Relaxed surfaces of Ti4AlPbC2 (P63/mmc)

Miller indices refer to the conventional cell with roughly a = 3.1 Å, c = 27.4 Å. A slab's termination, or an adsorbate's site, needn't be the most stable one. Unless it was free, the lattice is the bulk crystal's, which may come from another functional.

A (0001) slab (2 Al, 4 C, 2 Pb and 8 Ti atoms), relaxed in r2SCAN with the first 10 atoms held:
16
Lattice="3.142 0 0 -1.571 2.721 0 0 0 39.8845" pbc="T T F"
Ti 0 0 12.014
Al 1.571 0.907 14.258
Ti 0 0 16.502
C 0 1.814 17.643
Ti 1.571 0.907 18.719
Pb 0 0 21.166
Ti 0 1.814 23.613
C 1.571 0.907 24.689
Ti 0 0 25.83
Al 0 1.814 28.074
Pb 0 0 7.149
Ti 1.571 0.907 9.778
C 0 1.814 10.878
Ti 0 0 30.317
C 1.571 0.907 31.484
Ti 0 1.814 32.539

A (10-12) slab (8 Al, 16 C, 8 Pb and 32 Ti atoms), relaxed in r2SCAN:
64
Lattice="3.142 0 0 0 28.1623 0 0 0 27.1588" pbc="T T F"
Al 0 19.754 7.854
Ti 1.571 17.446 7.982
C 0 16.143 8.4
Ti 1.571 1.294 8.681
Ti 1.571 21.858 8.815
Pb 0 12.28 9.036
Ti 1.571 14.896 9.094
Pb 1.571 26.64 9.148
C 0 2.276 9.52
C 0 22.914 9.679
Ti 1.571 9.849 10.165
Al 1.571 19.337 10.179
Ti 0 16.967 10.422
C 0 8.63 10.717
Ti 1.571 23.854 10.725
Ti 1.571 3.065 10.757
Ti 0 0.683 11.026
C 1.571 15.649 11.047
Ti 0 21.457 11.293
Ti 1.571 7.413 11.539
Ti 0 14.435 11.726
Al 0 5.041 12.121
Pb 1.571 11.974 12.101
Pb 0 26.097 12.085
C 1.571 1.517 12.188
C 1.571 22.491 12.349
Al 0 18.874 12.634
Ti 0 9.465 12.741
Ti 1.571 16.446 13.011
Ti 0 2.437 13.289
C 1.571 8.255 13.471
Ti 0 23.362 13.453
Ti 1.571 0.068 13.706
C 0 15.175 13.688
Ti 1.571 20.993 13.87
Ti 0 6.984 14.147
Ti 1.571 13.965 14.418
Al 1.571 4.556 14.525
C 0 0.939 14.81
Al 1.571 18.389 15.038
C 0 21.914 14.971
Pb 0 11.456 15.058
Pb 1.571 25.496 15.074
Ti 1.571 8.995 15.433
Ti 0 16.017 15.62
Ti 1.571 1.973 15.866
C 0 7.781 16.111
Ti 1.571 22.747 16.133
C 1.571 14.8 16.442
Ti 0 20.365 16.402
Ti 0 27.738 16.433
Ti 1.571 6.463 16.737
Al 0 4.094 16.98
Ti 0 13.581 16.994
C 1.571 0.516 17.48
C 1.571 21.154 17.638
Pb 0 24.952 18.011
Ti 0 8.534 18.064
Pb 1.571 11.15 18.123
Ti 0 1.573 18.344
Ti 0 22.136 18.478
C 1.571 7.287 18.759
Ti 0 5.984 19.177
Al 1.571 3.676 19.305

A (10-14) slab (10 Al, 20 C, 10 Pb and 40 Ti atoms), relaxed in r2SCAN:
80
Lattice="3.142 0 0 0 29.6978 0 0 0 28.2455" pbc="T T F"
Ti 0 20.873 7.749
Pb 0 10.784 8.47
Ti 1.571 16.055 8.512
Pb 0 25.662 8.496
Ti 0 28.515 8.458
C 1.571 21.859 8.577
C 0 14.693 8.67
Al 0 18.293 8.765
Ti 1.571 8.149 9.121
Ti 1.571 13.347 9.11
C 0 6.849 9.43
C 1.571 29.315 9.437
Ti 0 22.64 9.783
Ti 1.571 5.506 10.027
Ti 1.571 20.222 10.061
Al 0 3.087 10.229
Ti 1.571 27.584 10.722
Ti 0 0.308 10.774
Ti 0 15.121 10.811
Al 1.571 17.498 11.027
C 1.571 13.72 11.182
C 0 21.095 11.246
Pb 1.571 24.72 11.304
Pb 1.571 9.923 11.354
Ti 0 7.289 11.577
Ti 0 12.398 11.592
C 0 28.277 11.984
C 1.571 5.97 12.079
Al 1.571 2.118 12.447
Ti 1.571 21.795 12.433
Ti 0 4.588 12.525
Ti 0 19.379 12.537
Ti 0 26.609 13.238
Ti 1.571 29.026 13.222
Ti 1.571 14.129 13.27
Al 0 16.579 13.36
C 0 12.728 13.649
C 1.571 20.146 13.768
Ti 1.571 6.336 14.137
Pb 0 8.866 14.123
Ti 1.571 11.395 14.109
Pb 0 23.714 14.123
C 1.571 27.283 14.477
C 0 5.003 14.597
Al 0 1.152 14.885
Ti 1.571 3.602 14.976
Ti 1.571 18.403 15.024
Ti 0 20.82 15.008
Ti 0 13.143 15.72
Ti 0 28.05 15.708
Al 1.571 15.613 15.798
Ti 1.571 25.634 15.812
C 1.571 11.761 16.167
C 0 19.152 16.262
Ti 0 5.333 16.654
Ti 0 10.442 16.668
Pb 1.571 7.808 16.891
Pb 1.571 22.708 16.941
C 0 26.334 16.999
C 1.571 4.011 17.064
Al 1.571 0.233 17.218
Ti 0 2.61 17.435
Ti 0 17.423 17.471
Ti 1.571 19.845 17.524
Al 0 14.644 18.016
Ti 1.571 12.225 18.219
Ti 1.571 27.206 18.185
Ti 0 24.789 18.463
C 0 10.882 18.815
C 1.571 18.114 18.808
Ti 1.571 4.384 19.135
Ti 1.571 9.582 19.125
Al 0 29.136 19.48
C 0 3.038 19.575
Ti 1.571 1.676 19.733
Pb 0 21.767 19.749
C 1.571 25.57 19.668
Pb 0 6.947 19.776
Ti 0 18.914 19.787
Ti 0 26.555 20.496

A (0001) slab (4 Al, 8 C, 4 Pb and 16 Ti atoms), relaxed in r2SCAN:
32
Lattice="3.142 0 0 0 5.442 0 0 0 42.3315" pbc="T T F"
Pb 0 0.985 7.246
Ti 0 3.608 9.737
Ti 1.571 0.905 9.796
C 1.571 4.513 10.829
C 0 1.821 10.898
Ti 1.571 2.724 12.002
Ti 0 5.427 11.997
Al 1.571 0.891 14.254
Al 0 3.637 14.256
Ti 1.571 2.716 16.501
Ti 0 5.438 16.505
C 0 1.81 17.643
C 1.571 4.531 17.646
Ti 1.571 0.904 18.722
Ti 0 3.623 18.721
Pb 0 0 21.165
Pb 1.571 2.721 21.166
Ti 0 1.817 23.61
Ti 1.571 4.54 23.61
C 1.571 0.911 24.689
C 0 3.632 24.686
Ti 0 0.005 25.83
Ti 1.571 2.725 25.827
Al 0 1.83 28.077
Al 1.571 4.526 28.076
Ti 1.571 2.736 30.334
Ti 0 5.439 30.329
C 1.571 0.9 31.433
C 0 3.65 31.502
Ti 0 1.816 32.535
Ti 1.571 4.555 32.595
Pb 1.571 1.736 35.085

A (10-13) slab (8 Al, 16 C, 8 Pb and 32 Ti atoms), relaxed in r2SCAN with the first 30 atoms held:
64
Lattice="3.142 0 0 1.571 28.8121 0 0 0 26.677" pbc="T T F"
C 3.142 22.093 11.153
Ti 1.571 6.464 11.264
Ti 3.142 16.181 11.298
Pb 1.571 25.728 11.281
C 1.571 0.552 11.409
Al 3.142 4.055 11.498
C 1.571 14.829 11.844
Ti 1.571 22.868 12.327
Ti 3.142 13.541 12.409
Ti 3.142 1.389 12.602
Pb 1.571 10.937 12.586
Ti 3.142 20.484 12.569
Ti 3.142 8.333 12.762
Ti 3.142 27.818 12.844
C 1.571 7.044 13.327
Al 3.142 17.819 13.673
C 1.571 21.322 13.762
Ti 3.142 5.693 13.874
Ti 1.571 15.41 13.907
Pb 3.142 24.957 13.89
C 1.571 28.593 14.019
Al 1.571 3.284 14.108
C 3.142 14.059 14.454
Ti 3.142 22.097 14.937
Ti 1.571 12.77 15.019
Ti 1.571 0.618 15.212
Pb 3.142 10.166 15.195
Ti 1.571 19.714 15.179
Ti 1.571 7.562 15.372
Ti 1.571 27.047 15.454
Ti 3.142 21.722 7.699
Ti 1.571 0.444 7.915
Pb 3.142 26.439 8.273
C 1.571 22.747 8.478
C 3.142 1.392 8.798
Al 3.142 19.146 8.822
Ti 1.571 16.856 8.888
C 3.142 15.531 9.224
Pb 3.142 11.651 9.532
Ti 3.142 23.598 9.632
Ti 1.571 14.236 9.825
Ti 1.571 21.174 10.03
Ti 1.571 2.141 10.064
Ti 1.571 28.554 10.237
Ti 1.571 9.101 10.305
C 3.142 7.796 10.647
Al 1.571 18.549 11.172
C 3.142 6.305 15.92
Al 1.571 17.048 16.062
Ti 1.571 4.952 16.44
C 3.142 20.554 16.42
Al 3.142 2.593 16.516
Ti 3.142 14.631 16.475
C 3.142 27.826 16.631
Pb 1.571 24.257 16.882
C 1.571 13.315 17.125
Ti 1.571 21.461 17.306
Ti 3.142 12.013 17.472
Ti 1.571 28.758 17.619
Ti 3.142 6.89 17.943
Pb 1.571 9.468 18.246
C 1.571 5.59 18.531
Al 1.571 1.945 18.79
Ti 3.142 4.265 18.848

A (10-10) slab (8 Al, 16 C, 8 Pb and 32 Ti atoms), relaxed in r2SCAN with the first 40 atoms held:
64
Lattice="3.142 0 0 0 27.6315 0 0 0 30.1191" pbc="T T F"
Ti 1.571 2.447 11.885
Ti 1.571 11.369 11.885
C 1.571 17.339 11.885
C 1.571 24.108 11.885
C 0 3.523 12.792
C 0 10.293 12.792
Ti 0 16.263 12.792
Al 0 20.724 12.792
Ti 0 25.185 12.792
Pb 1.571 0 13.699
Ti 1.571 4.664 13.699
Ti 1.571 9.152 13.699
Pb 1.571 13.816 13.699
Ti 1.571 18.48 13.699
Ti 1.571 22.967 13.699
Ti 0 2.447 14.606
Al 0 6.908 14.606
Ti 0 11.369 14.606
C 0 17.339 14.606
C 0 24.108 14.606
C 1.571 3.523 15.513
C 1.571 10.293 15.513
Ti 1.571 16.263 15.513
Al 1.571 20.724 15.513
Ti 1.571 25.185 15.513
Pb 0 0 16.42
Ti 0 4.664 16.42
Ti 0 9.152 16.42
Pb 0 13.816 16.42
Ti 0 18.48 16.42
Ti 0 22.967 16.42
Ti 1.571 2.447 17.327
Al 1.571 6.908 17.327
Ti 1.571 11.369 17.327
C 1.571 17.339 17.327
C 1.571 24.108 17.327
C 0 3.523 18.234
C 0 10.293 18.234
Ti 0 16.263 18.234
Ti 0 25.185 18.234
Al 0 20.724 7.931
Ti 1.571 18.471 8.52
Ti 1.571 22.976 8.52
C 0 17.284 9.196
C 0 24.163 9.196
Ti 1.571 16.197 10.123
Ti 1.571 25.25 10.123
Al 1.571 20.724 10.287
Pb 0 0.191 10.54
Pb 0 13.625 10.54
Ti 0 18.483 11.025
Ti 0 22.965 11.025
Ti 1.571 4.667 19.094
Ti 1.571 9.149 19.094
Pb 1.571 14.006 19.579
Pb 1.571 27.441 19.579
Al 0 6.908 19.832
Ti 0 2.382 19.996
Ti 0 11.434 19.996
C 1.571 3.468 20.923
C 1.571 10.348 20.923
Ti 0 4.656 21.599
Ti 0 9.16 21.599
Al 1.571 6.908 22.188

A (10-10) slab (12 Al, 24 C, 12 Pb and 48 Ti atoms), relaxed in r2SCAN with the first 42 atoms held:
96
Lattice="3.142 0 0 0 27.6315 0 0 0 35.5612" pbc="T T F"
Ti 0 2.447 14.606
Al 0 6.908 14.606
Ti 0 11.369 14.606
C 0 17.339 14.606
C 0 24.108 14.606
C 1.571 3.523 15.513
C 1.571 10.293 15.513
Ti 1.571 16.263 15.513
Al 1.571 20.724 15.513
Ti 1.571 25.185 15.513
Pb 0 0 16.42
Ti 0 4.664 16.42
Ti 0 9.152 16.42
Pb 0 13.816 16.42
Ti 0 18.48 16.42
Ti 0 22.967 16.42
Ti 1.571 2.447 17.327
Al 1.571 6.908 17.327
Ti 1.571 11.369 17.327
C 1.571 17.339 17.327
C 1.571 24.108 17.327
C 0 3.523 18.234
C 0 10.293 18.234
Ti 0 16.263 18.234
Al 0 20.724 18.234
Ti 0 25.185 18.234
Pb 1.571 0 19.141
Ti 1.571 4.664 19.141
Ti 1.571 9.152 19.141
Pb 1.571 13.816 19.141
Ti 1.571 18.48 19.141
Ti 1.571 22.967 19.141
Ti 0 2.447 20.048
Al 0 6.908 20.048
Ti 0 11.369 20.048
C 0 17.339 20.048
C 0 24.108 20.048
C 1.571 3.523 20.955
C 1.571 10.293 20.955
Ti 1.571 16.263 20.955
Al 1.571 20.724 20.955
Ti 1.571 25.185 20.955
Al 0 20.724 8.018
Ti 1.571 18.483 8.583
Ti 1.571 22.964 8.583
C 0 17.28 9.236
C 0 24.167 9.236
Ti 1.571 16.183 10.149
Ti 1.571 25.264 10.149
Al 1.571 20.724 10.385
Pb 0 0.241 10.464
Pb 0 13.575 10.464
Ti 0 18.464 11.068
Ti 0 22.983 11.068
C 1.571 17.294 11.936
C 1.571 24.153 11.936
Ti 1.571 2.461 11.999
Ti 1.571 11.354 11.999
C 0 3.575 12.735
C 0 10.241 12.735
Ti 0 16.225 12.813
Ti 0 25.222 12.813
Al 0 20.724 12.889
Pb 1.571 0.005 13.473
Pb 1.571 13.811 13.473
Ti 1.571 4.65 13.745
Ti 1.571 9.166 13.745
Ti 1.571 18.46 13.719
Ti 1.571 22.987 13.719
Ti 0 4.645 21.842
Ti 0 9.171 21.842
Ti 0 18.466 21.816
Ti 0 22.982 21.816
Pb 0 13.821 22.088
Pb 0 27.627 22.088
Ti 1.571 2.41 22.749
Al 1.571 6.908 22.672
Ti 1.571 11.406 22.749
C 1.571 17.391 22.826
C 1.571 24.056 22.826
C 0 3.478 23.626
C 0 10.338 23.626
Ti 0 16.277 23.562
Ti 0 25.17 23.562
Ti 1.571 4.649 24.494
Ti 1.571 9.167 24.494
Pb 1.571 14.057 25.097
Pb 1.571 27.39 25.097
Al 0 6.908 25.176
Ti 0 2.368 25.413
Ti 0 11.448 25.413
C 1.571 3.464 26.325
C 1.571 10.351 26.325
Ti 0 4.667 26.978
Ti 0 9.148 26.978
Al 1.571 6.908 27.544

A (10-11) slab (8 Al, 16 C, 8 Pb and 32 Ti atoms), relaxed in r2SCAN with the first 33 atoms held:
64
Lattice="3.142 0 0 1.571 27.7651 0 0 0 28.6909" pbc="T T F"
Pb 3.142 26.965 11.638
C 3.142 9.532 11.744
Ti 1.571 3.842 12.095
C 1.571 23.37 12.195
Ti 3.142 15.473 12.329
Ti 1.571 8.308 12.534
Ti 3.142 1.546 12.78
Al 3.142 19.913 12.766
Pb 1.571 12.949 12.992
Al 3.142 5.986 13.217
Ti 3.142 24.352 13.203
Ti 1.571 17.591 13.449
Ti 3.142 10.425 13.654
C 1.571 2.528 13.788
Ti 1.571 22.057 13.888
C 3.142 16.366 14.239
Pb 1.571 26.698 14.345
C 1.571 9.265 14.452
Ti 3.142 3.575 14.803
C 3.142 23.104 14.903
Ti 1.571 15.207 15.037
Ti 3.142 8.041 15.242
Ti 1.571 1.28 15.488
Al 1.571 19.646 15.474
Pb 3.142 12.683 15.699
Al 1.571 5.719 15.925
Ti 1.571 24.086 15.911
Ti 3.142 17.324 16.157
Ti 1.571 10.159 16.362
C 3.142 2.262 16.496
Ti 3.142 21.79 16.596
C 1.571 16.1 16.947
Pb 3.142 26.432 17.053
Al 3.142 20.365 7.935
Ti 1.571 18.07 8.301
Ti 1.571 22.541 8.73
C 3.142 16.825 8.857
C 3.142 23.668 9.506
Ti 1.571 15.656 9.676
Pb 3.142 13.066 9.857
Al 1.571 20.138 10.284
Ti 1.571 1.756 10.362
Ti 1.571 24.628 10.532
Ti 3.142 17.84 10.794
C 3.142 2.873 11.019
Ti 1.571 10.734 11.115
Ti 3.142 22.299 11.226
C 1.571 16.605 11.555
C 3.142 9.029 17.136
Ti 1.571 3.342 17.457
Ti 3.142 14.899 17.577
C 1.571 22.77 17.657
Ti 1.571 7.798 17.902
Ti 3.142 1.01 18.229
Al 3.142 5.503 18.413
Ti 3.142 23.828 18.483
Pb 1.571 12.574 18.832
Ti 3.142 9.988 19.01
C 1.571 2.027 19.192
C 1.571 8.825 19.834
Pb 1.571 26.055 19.939
Ti 3.142 3.129 19.987
Ti 3.142 7.584 20.395
Al 1.571 5.304 20.77

A (10-15) slab (10 Al, 20 C, 10 Pb and 40 Ti atoms), relaxed in r2SCAN with the first 31 atoms held:
80
Lattice="3.142 0 0 1.571 30.7993 0 0 0 27.9988" pbc="T T F"
C 3.142 8.433 11.629
Al 3.142 4.595 11.762
Ti 1.571 14.991 11.825
Ti 1.571 7.008 11.939
C 1.571 23.632 12.036
Ti 3.142 30.19 12.232
Ti 3.142 1.78 12.398
Pb 3.142 27.193 12.779
Ti 1.571 21.807 13.16
Ti 3.142 24.197 13.325
C 1.571 30.755 13.521
Ti 3.142 16.579 13.619
Ti 3.142 8.597 13.732
Al 1.571 18.993 13.796
C 1.571 15.155 13.928
Pb 1.571 11.193 13.999
C 1.571 7.231 14.071
Al 1.571 3.393 14.203
Ti 3.142 13.789 14.267
Ti 3.142 5.806 14.38
C 3.142 22.43 14.477
Ti 1.571 28.988 14.673
Ti 1.571 0.578 14.839
Pb 1.571 25.991 15.22
Ti 3.142 20.605 15.601
Ti 1.571 22.995 15.767
C 3.142 29.553 15.963
Ti 1.571 15.377 16.06
Ti 1.571 7.395 16.173
Al 3.142 17.791 16.237
C 3.142 13.953 16.369
Ti 1.571 1.353 7.666
C 3.142 2.221 8.607
Pb 1.571 13.59 8.557
Ti 1.571 23.802 8.58
Ti 3.142 10.917 8.961
C 1.571 17.455 9.041
Ti 3.142 18.824 8.956
C 1.571 9.585 9.113
Al 1.571 21.079 9.296
Ti 3.142 16.081 9.398
C 3.142 24.696 9.511
Al 1.571 5.711 9.564
Ti 3.142 8.185 9.557
Ti 3.142 0.459 9.851
Ti 1.571 2.888 9.965
Pb 1.571 28.372 10.014
Ti 3.142 22.892 10.783
Ti 1.571 25.349 10.794
C 1.571 1.134 11.121
Ti 1.571 17.735 11.205
Ti 1.571 9.811 11.292
Pb 3.142 12.508 11.36
C 3.142 16.322 11.497
Al 3.142 20.091 11.51
Al 3.142 2.29 16.494
C 3.142 6.063 16.501
Pb 3.142 9.878 16.638
Ti 1.571 12.573 16.705
Ti 1.571 4.648 16.791
C 1.571 21.262 16.9
Ti 3.142 27.83 17.201
Ti 1.571 30.285 17.219
Ti 1.571 19.459 17.962
Pb 3.142 24.854 17.957
Ti 3.142 21.876 18.206
Ti 3.142 14.203 18.442
Al 1.571 16.666 18.451
C 1.571 28.476 18.485
Ti 3.142 6.301 18.599
Al 1.571 1.296 18.715
C 1.571 12.799 18.883
Ti 3.142 3.558 19.042
C 1.571 4.926 18.955
Ti 3.142 11.467 19.037
C 3.142 20.026 19.346
Pb 1.571 8.794 19.441
Ti 3.142 29.362 19.418
Ti 1.571 20.667 20.42
Pb 1.571 23.505 20.615

A (10-16) slab (10 Al, 20 C, 10 Pb and 40 Ti atoms), relaxed in r2SCAN:
80
Lattice="3.142 0 0 0 32.0943 0 0 0 26.0931" pbc="T T F"
C 1.571 19.802 7.561
Pb 1.571 7.789 7.775
Pb 0 23.884 7.825
Ti 0 5.056 8.012
C 1.571 3.723 8.113
Ti 0 26.798 8.053
Al 1.571 31.93 8.282
Ti 0 20.561 8.423
Ti 0 2.3 8.486
Ti 1.571 29.135 8.494
C 1.571 11.657 8.577
Ti 0 13.027 8.624
Ti 1.571 18.171 8.57
Ti 0 10.247 8.789
Al 1.571 15.268 9.205
C 1.571 27.28 9.345
C 0 18.845 9.776
Ti 1.571 3.807 10.302
Ti 1.571 25.42 10.273
Pb 1.571 22.443 10.382
Al 0 30.655 10.374
Pb 0 6.463 10.482
C 0 2.421 10.583
Ti 0 27.803 10.695
Ti 1.571 0.984 10.803
Ti 1.571 11.709 10.753
C 0 10.265 10.89
Ti 0 16.944 10.85
Ti 1.571 8.89 11.082
Ti 1.571 19.351 11.122
Al 0 14.054 11.304
C 0 25.876 11.614
C 1.571 17.546 12.179
Ti 0 24.023 12.592
Al 1.571 29.306 12.62
Ti 0 2.457 12.676
C 1.571 1.068 12.923
Pb 1.571 4.974 13.047
Ti 0 10.324 13.017
Pb 0 21.021 13.047
Ti 1.571 26.413 12.972
Ti 1.571 15.629 13.121
Ti 0 31.718 13.076
C 1.571 8.88 13.171
Ti 0 7.49 13.417
Al 1.571 12.736 13.474
Ti 0 18.019 13.501
C 1.571 24.496 13.914
C 0 16.166 14.479
Al 0 27.988 14.789
Ti 1.571 1.057 15.011
Ti 1.571 22.69 14.971
Ti 0 25.098 15.243
C 0 31.777 15.203
Ti 1.571 8.963 15.29
Ti 1.571 30.333 15.34
Ti 0 14.239 15.398
C 0 7.526 15.51
Pb 0 3.484 15.612
Al 0 11.387 15.719
Pb 1.571 19.599 15.711
Ti 1.571 6.14 15.791
Ti 1.571 16.622 15.82
C 0 23.197 16.317
C 1.571 14.762 16.748
Al 1.571 26.774 16.888
Ti 0 31.794 17.304
Ti 1.571 23.871 17.523
Ti 0 29.015 17.469
C 1.571 30.385 17.517
Ti 0 7.648 17.607
Ti 1.571 12.907 17.599
Ti 0 21.481 17.67
Al 1.571 10.112 17.812
C 1.571 6.224 17.98
Ti 0 15.244 18.04
Ti 0 4.891 18.081
Pb 1.571 2.159 18.319
Pb 0 18.158 18.268
C 1.571 22.24 18.533

A (10-17) slab (10 Al, 20 C, 10 Pb and 40 Ti atoms), relaxed in r2SCAN with the first 31 atoms held:
80
Lattice="3.142 0 0 1.571 33.5603 0 0 0 26.1112" pbc="T T F"
C 1.571 0.327 10.948
Ti 3.142 18.304 11.222
C 1.571 16.85 11.321
Ti 3.142 15.449 11.457
Ti 1.571 23.543 11.529
Al 1.571 20.666 11.749
Ti 3.142 31.972 11.831
Pb 3.142 28.927 11.935
Ti 3.142 25.883 12.04
Al 3.142 3.628 12.122
Ti 3.142 0.751 12.342
Ti 1.571 8.846 12.414
C 3.142 7.445 12.55
Ti 1.571 5.991 12.649
C 3.142 23.968 12.923
Pb 3.142 11.375 13.056
C 1.571 32.343 13.188
Ti 1.571 16.759 13.462
C 3.142 15.305 13.562
Ti 1.571 13.904 13.698
Ti 3.142 21.999 13.769
Al 3.142 19.122 13.989
Ti 1.571 30.427 14.071
Pb 1.571 27.383 14.176
Ti 1.571 24.339 14.281
Al 1.571 2.084 14.362
Ti 3.142 32.767 14.583
Ti 3.142 7.301 14.654
C 1.571 5.901 14.79
Ti 3.142 4.446 14.889
C 1.571 22.423 15.163
Ti 1.571 1.456 7.439
Al 3.142 6.533 7.877
Ti 3.142 3.684 7.96
C 3.142 10.481 8.008
Ti 1.571 11.822 8.044
Pb 3.142 14.55 8.03
Ti 1.571 9.031 8.254
C 3.142 26.741 8.586
C 3.142 1.787 8.757
C 3.142 18.335 9.05
Ti 1.571 19.706 9.122
Ti 1.571 16.915 9.213
Pb 1.571 30.551 9.331
Ti 3.142 24.995 9.383
Ti 1.571 27.395 9.536
Ti 1.571 33.455 9.628
Al 3.142 21.983 9.72
Al 1.571 5.133 9.891
Ti 1.571 2.276 10.113
Ti 3.142 10.398 10.194
C 1.571 8.984 10.343
Ti 3.142 7.527 10.448
Pb 1.571 13.062 10.636
C 1.571 25.521 10.657
Pb 1.571 9.686 15.473
C 3.142 30.787 15.455
Ti 3.142 15.217 15.662
C 1.571 13.759 15.766
Ti 3.142 12.344 15.912
Ti 1.571 20.462 15.981
Al 1.571 17.6 16.193
Al 3.142 0.764 16.393
Ti 3.142 22.83 16.532
Ti 3.142 28.928 16.598
Pb 3.142 25.832 16.699
Ti 1.571 31.327 16.726
Ti 1.571 5.831 16.898
Ti 1.571 3.041 16.987
C 3.142 4.411 17.06
C 3.142 20.897 17.35
C 1.571 29.588 17.54
Ti 1.571 13.703 17.854
Pb 3.142 8.192 18.08
Ti 1.571 10.914 18.066
C 3.142 12.254 18.097
Ti 3.142 18.996 18.12
Al 3.142 16.19 18.238
Ti 1.571 21.266 18.683
Pb 1.571 24.108 19.108

A (10-18) slab (10 Al, 20 C, 10 Pb and 40 Ti atoms), relaxed in r2SCAN with the first 32 atoms held:
80
Lattice="3.142 0 0 0 35.176 0 0 0 25.2978" pbc="T T F"
Ti 1.571 5.001 10.823
Ti 1.571 2.137 10.876
C 0 3.595 10.87
Al 1.571 16.84 10.912
Ti 1.571 19.725 10.876
C 0 30.085 10.955
Ti 0 22.028 11.536
Pb 0 7.485 11.625
Pb 0 25.073 11.625
Ti 0 28.118 11.714
C 0 20.06 12.295
Al 1.571 33.306 12.337
Ti 1.571 9.968 12.427
C 0 11.375 12.38
Ti 1.571 12.832 12.374
Ti 1.571 30.42 12.374
Ti 0 0.453 13.013
C 1.571 1.911 13.007
Ti 0 3.318 12.96
Al 0 15.156 13.05
Ti 0 18.041 13.013
C 1.571 28.402 13.093
Ti 1.571 20.344 13.673
Pb 1.571 5.801 13.762
Pb 1.571 23.389 13.762
Ti 1.571 26.434 13.852
C 1.571 18.376 14.432
C 1.571 9.691 14.517
Ti 0 11.149 14.511
Ti 0 28.737 14.511
Al 0 31.622 14.475
Ti 0 8.284 14.564
Pb 0 11.06 6.84
Pb 0 28.645 6.91
Ti 0 31.455 7.514
C 0 14.727 8.113
C 0 23.089 8.13
Ti 1.571 13.295 8.209
Ti 1.571 33.687 8.209
Al 1.571 1.312 8.259
Ti 1.571 16.077 8.255
C 1.571 5.233 8.656
Ti 0 3.781 8.787
Ti 0 6.565 8.847
Ti 0 21.301 8.828
C 1.571 31.742 8.866
Al 0 18.304 8.979
Pb 1.571 9.24 9.089
Ti 1.571 23.687 9.111
Pb 1.571 26.78 9.207
Ti 1.571 29.764 9.564
C 1.571 21.758 10.132
Ti 0 11.624 10.248
Al 0 34.961 10.221
C 1.571 13.031 10.271
Ti 0 14.496 10.283
Ti 0 32.093 10.258
C 0 0.268 15.092
Ti 1.571 1.687 15.094
Ti 1.571 16.377 15.143
Ti 1.571 33.984 15.109
Al 1.571 13.511 15.192
C 0 26.71 15.257
Ti 0 18.722 15.778
Pb 0 21.606 16.256
Ti 0 24.772 16.257
Pb 0 3.899 16.402
Al 1.571 30.215 16.428
Ti 1.571 6.68 16.538
C 0 16.777 16.527
Ti 1.571 9.479 16.601
Ti 1.571 27.159 16.56
C 0 8.015 16.728
Ti 0 0.088 17.134
Al 0 11.981 17.128
Ti 0 32.485 17.137
Ti 0 14.836 17.207
C 1.571 25.366 17.244
C 1.571 33.88 17.302
Ti 1.571 17.032 17.861

A (10-18) slab (10 Al, 20 C, 10 Pb and 40 Ti atoms), relaxed in r2SCAN with the first 32 atoms held:
80
Lattice="3.142 0 0 0 35.176 0 0 0 25.3871" pbc="T T F"
Ti 1.571 11.737 10.823
Ti 1.571 8.873 10.876
C 0 10.33 10.87
Al 1.571 23.576 10.912
Ti 1.571 26.461 10.876
C 0 1.645 10.955
Ti 0 28.764 11.536
Pb 0 14.22 11.625
Pb 0 31.808 11.625
Ti 0 34.853 11.714
Al 1.571 4.865 12.337
C 0 26.796 12.295
Ti 1.571 1.98 12.374
Ti 1.571 16.704 12.427
C 0 18.11 12.38
Ti 1.571 19.568 12.374
Ti 0 7.189 13.013
C 1.571 8.646 13.007
Ti 0 10.053 12.96
Al 0 21.892 13.05
Ti 0 24.777 13.013
C 1.571 35.137 13.093
Ti 1.571 27.08 13.673
Pb 1.571 12.536 13.762
Pb 1.571 30.124 13.762
Ti 1.571 33.169 13.852
C 1.571 25.112 14.432
Ti 0 0.296 14.511
Al 0 3.181 14.475
C 1.571 16.426 14.517
Ti 0 17.884 14.511
Ti 0 15.02 14.564
Pb 0 0.211 6.911
Ti 0 3.022 7.514
C 0 21.319 8.087
C 0 29.815 8.126
Ti 1.571 5.253 8.215
Al 1.571 8.065 8.254
Ti 1.571 19.936 8.256
Ti 1.571 22.714 8.253
C 1.571 12.017 8.661
Ti 0 10.551 8.786
Ti 0 13.35 8.849
Ti 0 28.027 8.828
C 1.571 3.307 8.867
Pb 1.571 16.126 8.983
Al 0 24.985 8.958
Ti 1.571 30.414 9.107
Pb 1.571 33.515 9.206
Ti 1.571 1.326 9.563
C 1.571 28.489 10.13
Al 0 6.522 10.225
Ti 0 3.654 10.261
Ti 0 18.334 10.294
C 1.571 19.752 10.297
Ti 0 21.213 10.28
Ti 1.571 5.525 15.106
C 0 6.99 15.118
Ti 1.571 8.398 15.14
Ti 1.571 23.114 15.145
Al 1.571 20.249 15.194
C 0 33.441 15.255
Ti 0 25.46 15.776
Pb 0 10.786 16.298
Pb 0 28.339 16.259
Ti 0 31.499 16.253
Al 1.571 1.718 16.408
Ti 1.571 13.465 16.54
C 0 23.518 16.529
Ti 1.571 16.249 16.6
Ti 1.571 33.885 16.56
C 0 14.798 16.734
Ti 0 3.944 17.135
Al 0 18.735 17.123
Ti 0 6.727 17.18
Ti 0 21.577 17.212
C 1.571 32.091 17.242
C 1.571 5.293 17.276
Ti 1.571 23.773 17.863
Pb 1.571 8.962 18.545
